Relaxed surfaces of SeNi4S3 (P-6m2)

Miller indices refer to the conventional cell with roughly a = 3.5 Å, c = 10.6 Å. A slab's termination, or an adsorbate's site, needn't be the most stable one. Unless it was free, the lattice is the bulk crystal's, which may come from another functional.

A (11-22) slab (28 Ni, 21 S and 7 Se atoms, net moment 0.5 μB), relaxed in r2SCAN with the first 20 atoms held:
56
Lattice="6.0869 0 0 0 11.4518 0 0 0 25.2774" pbc="T T F"
S 4.058 6.653 10.746
S 1.014 1.024 10.777
Ni 3.043 2.3 11.189
Ni 0 7.909 11.151
S 5.072 3.569 11.598
Se 2.029 9.295 11.598
Ni 3.043 4.838 12.007
Ni 0 10.681 12.045
S 4.058 0.485 12.45
S 1.014 6.114 12.419
Ni 3.043 7.369 12.823
Ni 0 1.761 12.861
S 2.029 3.03 13.27
Se 5.072 8.756 13.27
Ni 0 4.299 13.679
Ni 3.043 10.142 13.717
S 4.058 5.575 14.091
S 1.014 11.397 14.122
Ni 3.043 1.222 14.533
Ni 0 6.83 14.496
Se 1.4 9.961 7.247
S 0.934 2.041 7.361
S 3.877 7.657 7.423
S 4.485 4.223 7.486
Ni 2.225 0.403 8.121
Ni 5.765 8.599 8.08
Ni 2.769 3.028 8.167
Ni 5.248 6.057 8.152
Ni 0.269 3.81 8.442
Ni 3.303 9.532 8.376
Ni 5.975 0.698 8.84
Ni 2.88 6.215 8.851
S 0.818 7.07 9.129
S 3.865 1.413 9.159
S 1.959 4.311 9.802
Se 5.077 10.071 9.769
Ni 3.002 11.174 10.433
Ni 6.046 5.332 10.461
S 5.033 2.47 14.857
Se 2.014 8.171 14.9
Ni 3.105 3.843 15.393
Ni 0.094 9.648 15.466
S 1.016 4.981 15.699
S 4.07 10.759 15.743
Ni 0.111 0.749 16.145
Ni 3.266 6.41 16.19
S 1.971 2.188 16.618
Ni 5.864 3.27 16.831
Se 5.038 8.063 16.953
Ni 2.836 9.079 16.958
Ni 3.097 0.488 17.332
Ni 6.055 6.06 17.285
S 4.293 4.724 17.43
S 1.312 10.606 17.484
S 4.979 1.48 17.914
Se 1.925 7.115 18.066

A (11-22) slab (28 Ni, 21 S and 7 Se atoms), relaxed in r2SCAN with the first 22 atoms held:
56
Lattice="6.0869 0 0 0 11.4518 0 0 0 25.7176" pbc="T T F"
Ni 3.043 7.369 10.739
Ni 0 1.761 10.777
S 2.029 3.03 11.186
Se 5.072 8.756 11.186
Ni 0 4.299 11.596
Ni 3.043 10.142 11.633
S 4.058 5.575 12.007
S 1.014 11.397 12.038
Ni 3.043 1.222 12.45
Ni 0 6.83 12.412
S 5.072 2.491 12.859
Se 2.029 8.216 12.859
Ni 3.043 3.759 13.268
Ni 0 9.603 13.306
S 1.014 5.036 13.679
S 4.058 10.858 13.711
Ni 0 0.682 14.122
Ni 3.043 6.291 14.084
S 2.029 1.951 14.531
Se 5.072 7.677 14.531
Ni 0 3.22 14.94
Ni 3.043 9.064 14.978
S 1.092 7.165 7.338
Se 4.796 9.612 7.579
S 1.37 0.598 7.761
S 1.941 3.894 8.003
Ni 2.978 8.124 7.975
Ni 0.4 2.381 8.356
Ni 0.26 5.395 8.466
Ni 3.108 10.95 8.515
Ni 5.622 0.056 8.735
S 4.153 6.445 8.659
Ni 5.964 7.999 9.053
Ni 2.544 1.978 9.267
S 5.173 3.692 9.512
Se 1.907 9.314 9.608
Ni 3.024 4.744 9.91
S 4.082 0.628 10.18
S 1.076 6.156 10.444
S 1.076 10.277 15.274
S 4.082 4.353 15.538
Ni 3.023 0.237 15.807
Se 1.907 7.118 16.11
S 5.173 1.29 16.207
Ni 2.548 2.998 16.454
Ni 5.963 8.434 16.665
Ni 5.622 4.924 16.983
S 4.154 9.989 17.059
Ni 3.108 5.482 17.203
Ni 0.26 11.038 17.251
Ni 0.401 2.6 17.36
S 1.943 1.087 17.716
Ni 2.978 8.309 17.742
S 1.37 4.383 17.958
Se 4.797 6.82 18.138
S 1.093 9.268 18.38

A (11-22) slab (28 Ni, 21 S and 7 Se atoms), relaxed in r2SCAN with the first 22 atoms held:
56
Lattice="6.0869 0 0 0 11.4518 0 0 0 25.7176" pbc="T T F"
Ni 3.043 7.369 10.739
Ni 0 1.761 10.777
S 2.029 3.03 11.186
Se 5.072 8.756 11.186
Ni 0 4.299 11.596
Ni 3.043 10.142 11.633
S 4.058 5.575 12.007
S 1.014 11.397 12.038
Ni 3.043 1.222 12.45
Ni 0 6.83 12.412
S 5.072 2.491 12.859
Se 2.029 8.216 12.859
Ni 3.043 3.759 13.268
Ni 0 9.603 13.306
S 1.014 5.036 13.679
S 4.058 10.858 13.711
Ni 0 0.682 14.122
Ni 3.043 6.291 14.084
S 2.029 1.951 14.531
Se 5.072 7.677 14.531
Ni 0 3.22 14.94
Ni 3.043 9.064 14.978
S 1.055 7.25 7.325
Se 4.813 9.69 7.545
S 1.431 0.66 7.81
S 1.812 4.144 7.945
Ni 2.976 8.181 7.947
Ni 0.525 2.482 8.395
Ni 0.183 5.53 8.466
Ni 3.161 10.972 8.527
Ni 5.656 0.115 8.719
S 4.132 6.5 8.664
Ni 5.938 8.098 9.024
S 5.175 3.739 9.498
Ni 2.39 1.607 9.587
Se 1.914 9.326 9.608
Ni 2.983 4.748 9.872
S 4.148 0.557 10.238
S 1.081 6.156 10.458
S 1.081 10.277 15.26
S 4.148 4.424 15.48
Ni 2.982 0.233 15.845
Ni 2.391 3.373 16.131
Se 1.914 7.106 16.11
S 5.175 1.243 16.219
Ni 5.939 8.336 16.693
Ni 5.656 4.866 16.998
S 4.131 9.933 17.053
Ni 3.161 5.461 17.191
Ni 0.525 2.499 17.323
Ni 0.182 10.904 17.251
S 1.812 0.837 17.773
Ni 2.976 8.252 17.771
S 1.432 4.321 17.908
Se 4.814 6.743 18.172
S 1.054 9.183 18.392

A (10-12) slab (32 Ni, 24 S and 8 Se atoms, net moment 0.6 μB), relaxed in r2SCAN with the first 28 atoms held:
64
Lattice="7.0286 0 0 0 12.4837 0 0 0 24.6688" pbc="T T F"
S 1.757 4.619 10.776
S 5.271 4.619 10.776
S 0 10.95 10.825
S 3.514 10.95 10.825
Ni 0 2.954 11.007
Ni 3.514 2.954 11.007
Ni 1.757 9.304 11.068
Ni 5.271 9.304 11.068
S 1.757 1.295 11.243
S 5.271 1.295 11.243
Se 0 7.537 11.243
Se 3.514 7.537 11.243
Ni 0 5.276 12.304
Ni 3.514 5.276 12.304
Ni 1.757 11.626 12.364
Ni 5.271 11.626 12.364
S 0 3.135 13.433
S 3.514 3.135 13.433
S 1.757 9.466 13.482
S 5.271 9.466 13.482
Ni 1.757 1.47 13.665
Ni 5.271 1.47 13.665
Ni 0 7.82 13.725
Ni 3.514 7.82 13.725
Se 1.757 6.053 13.9
Se 5.271 6.053 13.9
S 0 12.295 13.9
S 3.514 12.295 13.9
S 7.025 5.769 7.937
S 5.329 12.121 7.94
Ni 5.277 1.736 8.127
S 3.53 5.898 8.104
Ni 0.015 7.872 8.081
S 1.742 12.292 8.166
Ni 5.226 4.331 8.498
Ni 1.789 4.351 8.469
Se 1.864 9.056 8.518
Se 5.201 9.065 8.533
Ni 0.065 10.707 8.518
Ni 3.511 10.85 8.498
S 0.033 2.778 8.628
S 3.477 2.751 8.606
Ni 1.802 6.69 9.609
Ni 5.214 6.726 9.604
Ni 0.063 0.591 9.705
Ni 3.443 0.603 9.739
Ni 1.673 3.817 15.034
Ni 5.334 3.842 15.03
Ni 3.581 10.179 15.038
Ni 6.988 10.206 15.028
S 1.72 1.66 16.052
S 5.309 1.678 16.064
S 3.542 7.926 16.103
S 6.993 7.927 16.116
Ni 3.562 0.083 16.175
Ni 6.997 0.066 16.203
Ni 1.701 6.383 16.286
Ni 5.296 6.353 16.317
Ni 3.509 2.71 16.565
Ni 1.757 9.006 16.575
S 5.264 11.001 16.56
Se 0.009 4.697 16.731
S 1.763 11.125 16.721
Se 3.487 4.903 17.013

A (10-13) slab (40 Ni, 30 S and 10 Se atoms, net moment 3.7 μB), relaxed in r2SCAN with the first 30 atoms held:
80
Lattice="7.0286 0 0 1.7571 14.2182 0 0 0 25.6451" pbc="T T F"
S 3.514 1.572 10.957
S 7.029 1.572 10.957
Ni 1.757 3.245 11.035
Ni 5.271 3.245 11.035
S 3.514 4.924 11.119
S 7.029 4.924 11.119
Ni 1.757 13.465 11.656
Ni 5.271 13.465 11.656
Se 1.757 7.704 12.123
Se 5.271 7.704 12.123
Ni 3.514 9.472 12.281
Ni 7.029 9.472 12.281
S 1.757 11.134 12.35
S 5.271 11.134 12.35
Ni 1.757 5.284 12.743
Ni 5.271 5.284 12.743
S 3.514 13.835 13.29
S 7.029 13.835 13.29
Ni 3.514 1.291 13.368
Ni 7.029 1.291 13.368
S 1.757 2.97 13.452
S 5.271 2.97 13.452
Ni 3.514 11.51 13.989
Ni 7.029 11.51 13.989
Se 3.514 5.749 14.456
Se 7.029 5.749 14.456
Ni 1.757 7.517 14.614
Ni 5.271 7.517 14.614
S 3.514 9.18 14.683
S 7.029 9.18 14.683
Se 1.758 11.535 7.404
Se 5.271 11.485 7.397
S 7.031 0.495 7.543
S 3.513 0.522 7.666
Ni 3.552 13.158 7.748
Ni 6.992 13.159 7.749
Ni 7.03 2.581 8.018
Ni 5.269 9.244 8.31
Ni 1.76 9.261 8.285
S 1.817 3.59 8.629
S 5.211 3.586 8.629
S 1.772 6.95 8.683
S 5.258 6.936 8.682
Ni 7.028 5.078 8.833
Ni 3.515 5.231 8.789
Ni 1.808 1.101 9.319
Ni 5.22 1.102 9.319
Se 3.511 9.691 9.814
Se 7.032 9.669 9.806
Ni 1.756 11.468 9.946
Ni 5.273 11.459 9.949
S 3.517 13.077 10.066
S 7.026 13.078 10.067
Ni 7.03 7.232 10.374
Ni 3.514 7.263 10.379
Ni 3.513 3.338 15.151
Ni 7.03 3.344 15.155
S 1.756 11.899 15.535
S 5.273 11.897 15.534
Ni 3.514 13.518 15.637
Ni 7.029 13.53 15.634
S 3.511 1.064 15.783
S 7.032 1.07 15.788
Ni 1.701 9.667 16.346
Ni 5.327 9.666 16.346
Ni 3.515 5.549 16.864
Ni 7.03 5.51 16.891
Se 1.766 3.749 17.025
Se 5.262 3.767 17.036
S 1.737 7.116 16.981
S 5.293 7.119 16.983
Ni 1.761 1.292 17.202
Ni 5.267 1.317 17.176
Ni 3.514 8.19 17.575
Ni 1.722 11.892 17.843
Ni 5.307 11.891 17.842
S 7.028 10.268 17.958
S 3.516 13.385 18.018
S 7.028 13.437 18.014
S 3.516 10.273 18.073

A (0001) slab (8 Ni, 6 S and 2 Se atoms), relaxed in r2SCAN with the first 6 atoms held:
16
Lattice="3.5143 0 0 0 6.0869 0 0 0 24.8792" pbc="T T F"
Ni 0 0 11.106
Ni 1.757 3.043 11.106
S 0 2.029 12.44
S 1.757 5.072 12.44
Ni 0 0 13.773
Ni 1.757 3.043 13.773
Se 1.757 5.034 7.15
Ni 0 6.002 8.483
Ni 1.757 3.19 8.626
S 1.757 1.083 9.598
S 0 4.036 9.799
S 1.757 0.992 15.08
S 0 4.126 15.281
Ni 0 0.146 16.253
Ni 1.757 2.958 16.396
Se 0 1.99 17.73
